Relaxed structures from a DFT study of these cases:
- the reaction Cr* + Hhfac(g) → Cr(hfac)* + H* (on O) at a top Cr atom (originally bonded to 5 O) on bare Cr2O3(01-12)
- a top Cr atom (originally bonded to 5 O) carrying 1 hfac (the surface has 1 H on its O atoms) on bare Cr2O3(01-12)

They can include metastable forms and reference structures, such as a clean host or a free molecule. Learned potentials proposed many of the starting structures, and made any amorphous part.

A slab (C5Cr60F6H2O92), relaxed in r2SCAN+rVV10 with the first 40 atoms held:
165
Lattice="11.2224 0 0 0.7753 11.764 0 0 0 30" pbc="T T F"
O 6.699 0.381 6.001
O 8.781 2.297 6
O 2.366 2.734 6.001
O 4.447 4.649 6.001
O 9.254 5.087 6.001
O 11.336 7.002 6
O 4.92 7.439 6.001
O 7.002 9.354 6
O 11.809 9.793 6
O 2.668 11.708 6
Cr 8.528 0.431 6.454
Cr 0.94 1.505 6.454
Cr 4.194 2.784 6.455
Cr 7.828 3.858 6.454
Cr 11.083 5.137 6.454
Cr 3.494 6.21 6.454
Cr 6.749 7.489 6.454
Cr 10.383 8.564 6.454
Cr 2.415 9.842 6.454
Cr 6.048 10.916 6.454
O 10.481 0.625 7.013
O 4.371 0.895 7.015
O 6.147 2.977 7.014
O 11.26 3.249 7.014
O 1.813 5.33 7.013
O 6.926 5.601 7.015
O 8.702 7.683 7.013
O 2.592 7.954 7.014
O 4.368 10.035 7.013
O 9.481 10.307 7.014
Cr 6.224 1.165 7.738
Cr 9.699 2.325 7.737
Cr 1.89 3.519 7.738
Cr 5.364 4.678 7.737
Cr 8.779 5.871 7.738
Cr 1.031 7.031 7.737
Cr 4.445 8.223 7.737
Cr 7.92 9.383 7.737
Cr 11.334 10.577 7.737
Cr 3.585 11.736 7.737
O 8.145 1.103 8.206
O 1.712 1.55 8.206
O 3.811 3.457 8.207
O 8.599 3.903 8.207
O 10.699 5.809 8.206
O 4.265 6.255 8.209
O 6.365 8.16 8.207
O 11.155 8.608 8.205
O 2.032 10.513 8.206
O 6.821 10.96 8.206
O 5.559 1.514 9.571
O 10.352 1.957 9.572
O 1.225 3.866 9.573
O 6.017 4.312 9.578
O 8.114 6.219 9.573
O 1.686 6.667 9.575
O 3.789 8.57 9.583
O 8.572 9.014 9.571
O 10.667 10.924 9.571
O 4.239 11.368 9.572
Cr 8.822 0.727 10.002
Cr 1.026 1.911 10.002
Cr 4.486 3.08 10.002
Cr 7.917 4.267 10.003
Cr 11.379 5.436 10.004
Cr 3.583 6.619 10.004
Cr 7.043 7.785 10.005
Cr 10.47 8.971 10.003
Cr 2.71 10.136 10.002
Cr 6.135 11.322 10.002
O 1.124 0.084 10.69
O 2.901 2.168 10.69
O 8.014 2.439 10.69
O 9.791 4.521 10.691
O 3.681 4.792 10.695
O 5.458 6.871 10.702
O 10.568 7.143 10.692
O 1.122 9.225 10.693
O 6.236 9.496 10.697
O 8.011 11.578 10.69
Cr 2.995 0.341 11.381
Cr 6.429 1.525 11.375
Cr 9.89 2.693 11.378
Cr 2.091 3.878 11.378
Cr 5.555 5.045 11.383
Cr 8.983 6.233 11.381
Cr 1.21 7.402 11.394
Cr 4.662 8.582 11.401
Cr 8.114 9.748 11.381
Cr 11.535 10.934 11.38
O 4.898 0.297 11.803
O 9.691 0.74 11.808
O 0.564 2.646 11.806
O 5.352 3.091 11.811
O 7.451 5.001 11.811
O 1.024 5.445 11.808
O 3.121 7.355 11.818
O 7.907 7.796 11.81
O 10.009 9.699 11.807
O 3.576 10.149 11.805
O 2.317 0.705 13.179
O 7.11 1.152 13.171
O 9.212 3.057 13.176
O 2.77 3.498 13.175
O 4.866 5.411 13.191
O 9.658 5.859 13.179
O 0.547 7.755 13.192
O 5.307 8.215 13.231
O 7.43 10.111 13.174
O 0.989 10.558 13.173
Cr 9.028 1.083 13.645
Cr 1.216 2.269 13.645
Cr 4.675 3.422 13.634
Cr 8.121 4.635 13.639
Cr 11.585 5.805 13.649
Cr 3.756 7.007 13.611
Cr 2.903 10.499 13.628
Cr 6.337 11.692 13.626
Cr 7.231 8.145 13.653
Cr 10.67 9.316 13.65
O 6.547 3.702 14.345
O 2.994 8.682 14.338
O 4.764 10.779 14.311
O 10.877 1.353 14.369
O 4.773 1.623 14.357
O 0.44 3.978 14.368
O 2.232 6.053 14.362
O 7.306 6.324 14.38
O 9.094 8.407 14.373
O 9.878 11.036 14.363
Cr 6.723 1.803 14.932
Cr 9.982 3.097 14.931
Cr 2.379 4.162 14.927
Cr 5.682 5.36 14.914
Cr 9.278 6.525 14.939
Cr 8.205 10.15 14.929
Cr 11.82 11.224 14.925
Cr 3.103 0.734 14.955
Cr 1.341 7.782 15.025
Cr 4.901 8.996 15.02
O 8.551 1.868 15.382
O 2.125 2.302 15.376
O 4.226 4.207 15.396
O 9.016 4.654 15.38
O 11.097 6.546 15.378
O 6.763 8.937 15.37
O 11.568 9.368 15.379
O 2.433 11.273 15.379
O 7.247 11.715 15.37
O 4.679 6.988 15.474
H 3.992 6.901 16.158
O 4.322 9.534 16.831
O 2.18 7.625 16.86
F 3.823 0.433 16.975
C 3.502 10.121 17.556
C 1.802 8.379 17.808
F 10.653 8.123 17.912
C 3.88 11.56 17.975
C 2.363 9.587 18.182
F 2.063 0.565 18.256
C 0.565 7.886 18.588
F 0.651 6.569 18.798
H 1.878 10.168 18.952
F 4.694 11.541 19.029
F 11.672 8.487 19.785

A slab (C5Cr60F6H2O92), relaxed in r2SCAN+rVV10 with the first 40 atoms held:
165
Lattice="11.2224 0 0 0.7753 11.764 0 0 0 30" pbc="T T F"
O 6.699 0.381 6.001
O 8.781 2.297 6
O 2.366 2.734 6.001
O 4.447 4.649 6.001
O 9.254 5.087 6.001
O 11.336 7.002 6
O 4.92 7.439 6.001
O 7.002 9.354 6
O 11.809 9.793 6
O 2.668 11.708 6
Cr 8.528 0.431 6.454
Cr 0.94 1.505 6.454
Cr 4.194 2.784 6.455
Cr 7.828 3.858 6.454
Cr 11.083 5.137 6.454
Cr 3.494 6.21 6.454
Cr 6.749 7.489 6.454
Cr 10.383 8.564 6.454
Cr 2.415 9.842 6.454
Cr 6.048 10.916 6.454
O 10.481 0.625 7.013
O 4.371 0.895 7.015
O 6.147 2.977 7.014
O 11.26 3.249 7.014
O 1.813 5.33 7.013
O 6.926 5.601 7.015
O 8.702 7.683 7.013
O 2.592 7.954 7.014
O 4.368 10.035 7.013
O 9.481 10.307 7.014
Cr 6.224 1.165 7.738
Cr 9.699 2.325 7.737
Cr 1.89 3.519 7.738
Cr 5.364 4.678 7.737
Cr 8.779 5.871 7.738
Cr 1.031 7.031 7.737
Cr 4.445 8.223 7.737
Cr 7.92 9.383 7.737
Cr 11.334 10.577 7.737
Cr 3.585 11.736 7.737
O 8.145 1.103 8.207
O 1.711 1.55 8.206
O 3.811 3.457 8.206
O 8.6 3.903 8.206
O 10.7 5.808 8.206
O 4.265 6.255 8.207
O 6.366 8.16 8.208
O 11.155 8.609 8.206
O 2.032 10.513 8.206
O 6.821 10.96 8.206
O 5.56 1.512 9.571
O 10.351 1.96 9.575
O 1.228 3.866 9.574
O 6.018 4.31 9.574
O 8.113 6.219 9.573
O 1.684 6.666 9.574
O 3.786 8.568 9.58
O 8.571 9.014 9.573
O 10.668 10.926 9.572
O 4.24 11.367 9.57
Cr 8.824 0.73 10.006
Cr 1.026 1.913 10.004
Cr 4.485 3.077 10.001
Cr 7.917 4.264 10.003
Cr 11.379 5.432 10.004
Cr 3.58 6.612 10
Cr 7.043 7.784 10.005
Cr 10.47 8.973 10.003
Cr 2.707 10.137 10.002
Cr 6.137 11.323 10.002
O 1.126 0.083 10.691
O 2.902 2.164 10.691
O 8.014 2.44 10.695
O 9.79 4.521 10.692
O 3.682 4.79 10.695
O 5.456 6.87 10.697
O 10.567 7.144 10.691
O 1.121 9.227 10.694
O 6.234 9.494 10.695
O 8.011 11.577 10.691
Cr 2.999 0.339 11.377
Cr 6.43 1.525 11.378
Cr 9.889 2.694 11.39
Cr 2.097 3.873 11.393
Cr 5.555 5.039 11.38
Cr 8.983 6.231 11.379
Cr 1.205 7.402 11.393
Cr 4.655 8.581 11.383
Cr 8.114 9.75 11.38
Cr 11.534 10.937 11.383
O 4.899 0.295 11.807
O 9.69 0.741 11.814
O 0.564 2.646 11.807
O 5.349 3.087 11.804
O 7.452 4.998 11.808
O 1.023 5.447 11.806
O 3.118 7.353 11.81
O 7.909 7.797 11.815
O 10.006 9.703 11.806
O 3.579 10.144 11.804
O 2.313 0.696 13.171
O 7.109 1.155 13.177
O 9.223 3.057 13.196
O 2.762 3.504 13.192
O 4.864 5.408 13.183
O 9.661 5.86 13.173
O 0.548 7.762 13.195
O 5.315 8.191 13.212
O 7.428 10.11 13.177
O 0.986 10.563 13.18
Cr 1.219 2.285 13.646
Cr 4.658 3.419 13.632
Cr 8.128 4.628 13.637
Cr 11.589 5.806 13.641
Cr 3.742 6.982 13.594
Cr 2.896 10.497 13.628
Cr 6.34 11.699 13.633
Cr 9.035 1.093 13.66
Cr 7.248 8.143 13.652
Cr 10.669 9.322 13.652
O 6.551 3.702 14.336
O 0.436 3.981 14.347
O 2.226 6.057 14.334
O 3.002 8.676 14.337
O 4.772 10.765 14.33
O 10.881 1.352 14.379
O 4.768 1.618 14.363
O 7.307 6.329 14.373
O 9.088 8.414 14.377
O 9.875 11.037 14.373
Cr 3.08 0.747 14.927
Cr 6.727 1.814 14.935
Cr 5.68 5.349 14.909
Cr 9.273 6.527 14.926
Cr 4.918 8.964 14.914
Cr 8.204 10.162 14.929
Cr 11.828 11.221 14.945
Cr 10.007 3.102 14.975
Cr 2.348 4.18 15.02
Cr 1.349 7.783 15.032
O 8.549 1.869 15.393
O 2.123 2.281 15.381
O 4.241 4.192 15.382
O 9.013 4.666 15.376
O 11.092 6.554 15.383
O 6.739 8.949 15.379
O 11.557 9.359 15.375
O 2.446 11.263 15.371
O 7.244 11.72 15.378
O 4.666 6.981 15.474
H 3.951 6.834 16.119
O 1.844 4.887 16.798
O 2.199 7.719 16.873
F 10.977 3.145 16.975
C 0.931 5.179 17.586
C 1.523 7.524 17.933
C 11.146 4.072 17.98
F 9.946 4.546 18.286
C 0.818 6.39 18.294
F 1.121 9.839 18.279
C 1.529 8.724 18.892
F 0.387 3.381 19.023
H 11.377 6.437 19.145
F 2.784 8.934 19.329
F 0.749 8.538 19.968

A slab (C5Cr60F6H2O92), relaxed in r2SCAN+rVV10 with the first 40 atoms held:
165
Lattice="11.2224 0 0 0.7753 11.764 0 0 0 30" pbc="T T F"
O 6.699 0.381 6.001
O 8.781 2.297 6
O 2.366 2.734 6.001
O 4.447 4.649 6.001
O 9.254 5.087 6.001
O 11.336 7.002 6
O 4.92 7.439 6.001
O 7.002 9.354 6
O 11.809 9.793 6
O 2.668 11.708 6
Cr 8.528 0.431 6.454
Cr 0.94 1.505 6.454
Cr 4.194 2.784 6.455
Cr 7.828 3.858 6.454
Cr 11.083 5.137 6.454
Cr 3.494 6.21 6.454
Cr 6.749 7.489 6.454
Cr 10.383 8.564 6.454
Cr 2.415 9.842 6.454
Cr 6.048 10.916 6.454
O 10.481 0.625 7.013
O 4.371 0.895 7.015
O 6.147 2.977 7.014
O 11.26 3.249 7.014
O 1.813 5.33 7.013
O 6.926 5.601 7.015
O 8.702 7.683 7.013
O 2.592 7.954 7.014
O 4.368 10.035 7.013
O 9.481 10.307 7.014
Cr 6.224 1.165 7.738
Cr 9.699 2.325 7.737
Cr 1.89 3.519 7.738
Cr 5.364 4.678 7.737
Cr 8.779 5.871 7.738
Cr 1.031 7.031 7.737
Cr 4.445 8.223 7.737
Cr 7.92 9.383 7.737
Cr 11.334 10.577 7.737
Cr 3.585 11.736 7.737
O 8.145 1.103 8.206
O 1.711 1.55 8.207
O 3.81 3.456 8.206
O 8.601 3.902 8.206
O 10.701 5.808 8.21
O 4.264 6.255 8.207
O 6.365 8.161 8.205
O 11.155 8.607 8.206
O 2.031 10.514 8.205
O 6.821 10.96 8.205
O 5.559 1.512 9.571
O 10.353 1.956 9.571
O 1.225 3.87 9.574
O 6.02 4.309 9.57
O 8.116 6.216 9.576
O 1.679 6.67 9.583
O 3.782 8.573 9.575
O 8.575 9.013 9.57
O 10.668 10.922 9.572
O 4.238 11.37 9.572
Cr 8.821 0.724 10.001
Cr 1.027 1.913 10.004
Cr 4.489 3.08 10.001
Cr 7.917 4.262 10.001
Cr 11.376 5.438 10.006
Cr 3.58 6.623 10.006
Cr 7.041 7.785 10.002
Cr 10.471 8.969 10.005
Cr 2.71 10.139 10.003
Cr 6.134 11.321 10.002
O 1.124 0.087 10.691
O 2.901 2.171 10.689
O 8.017 2.436 10.689
O 9.792 4.519 10.693
O 3.681 4.79 10.691
O 5.456 6.871 10.694
O 10.567 7.143 10.702
O 1.123 9.226 10.695
O 6.237 9.494 10.693
O 8.012 11.574 10.687
Cr 2.998 0.344 11.384
Cr 6.43 1.52 11.376
Cr 9.893 2.688 11.375
Cr 2.098 3.874 11.38
Cr 5.553 5.044 11.378
Cr 8.982 6.229 11.381
Cr 1.215 7.41 11.403
Cr 4.654 8.582 11.396
Cr 8.113 9.747 11.377
Cr 11.538 10.935 11.38
O 4.898 0.295 11.804
O 9.691 0.738 11.808
O 0.565 2.65 11.813
O 5.359 3.088 11.804
O 7.455 4.992 11.809
O 1.025 5.447 11.826
O 3.117 7.354 11.809
O 7.908 7.793 11.802
O 10.011 9.698 11.809
O 3.577 10.155 11.803
O 2.323 0.715 13.183
O 7.11 1.143 13.171
O 9.205 3.051 13.171
O 2.775 3.499 13.174
O 4.873 5.399 13.174
O 9.667 5.853 13.187
O 0.558 7.745 13.232
O 5.313 8.224 13.197
O 7.429 10.113 13.171
O 0.991 10.563 13.174
Cr 9.024 1.074 13.644
Cr 4.698 3.427 13.637
Cr 8.101 4.608 13.63
Cr 0.385 5.793 13.621
Cr 3.787 6.99 13.647
Cr 7.216 8.161 13.631
Cr 10.675 9.323 13.649
Cr 2.918 10.511 13.632
Cr 6.323 11.682 13.638
Cr 1.226 2.277 13.656
O 7.304 6.326 14.328
O 2.996 8.692 14.333
O 4.761 10.766 14.336
O 10.876 1.365 14.37
O 4.776 1.62 14.36
O 6.551 3.696 14.357
O 0.438 4 14.394
O 2.206 6.051 14.38
O 9.098 8.402 14.359
O 9.879 11.029 14.366
Cr 6.72 1.808 14.924
Cr 9.971 3.091 14.92
Cr 2.416 4.16 14.933
Cr 5.633 5.44 14.932
Cr 9.151 6.525 14.896
Cr 8.194 10.148 14.931
Cr 11.822 11.236 14.924
Cr 3.115 0.726 14.961
Cr 1.436 7.84 15.037
Cr 4.906 8.9 15.042
O 8.553 1.868 15.379
O 2.136 2.306 15.381
O 4.233 4.2 15.385
O 9.009 4.669 15.395
O 4.686 6.985 15.371
O 6.785 8.908 15.371
O 11.591 9.371 15.373
O 2.428 11.284 15.379
O 7.247 11.71 15.374
O 11.055 6.573 15.455
H 11.239 5.997 16.207
O 4.293 9.504 16.829
O 1.969 7.638 16.928
F 3.856 0.407 16.966
C 3.492 10.115 17.548
C 1.717 8.435 17.878
C 3.927 11.537 17.979
F 10.617 8.013 18.067
C 2.329 9.636 18.18
F 2.142 0.571 18.301
C 0.55 7.971 18.764
H 1.894 10.243 18.961
F 4.773 11.482 19.007
F 0.733 6.694 19.14
F 11.603 8.706 19.868
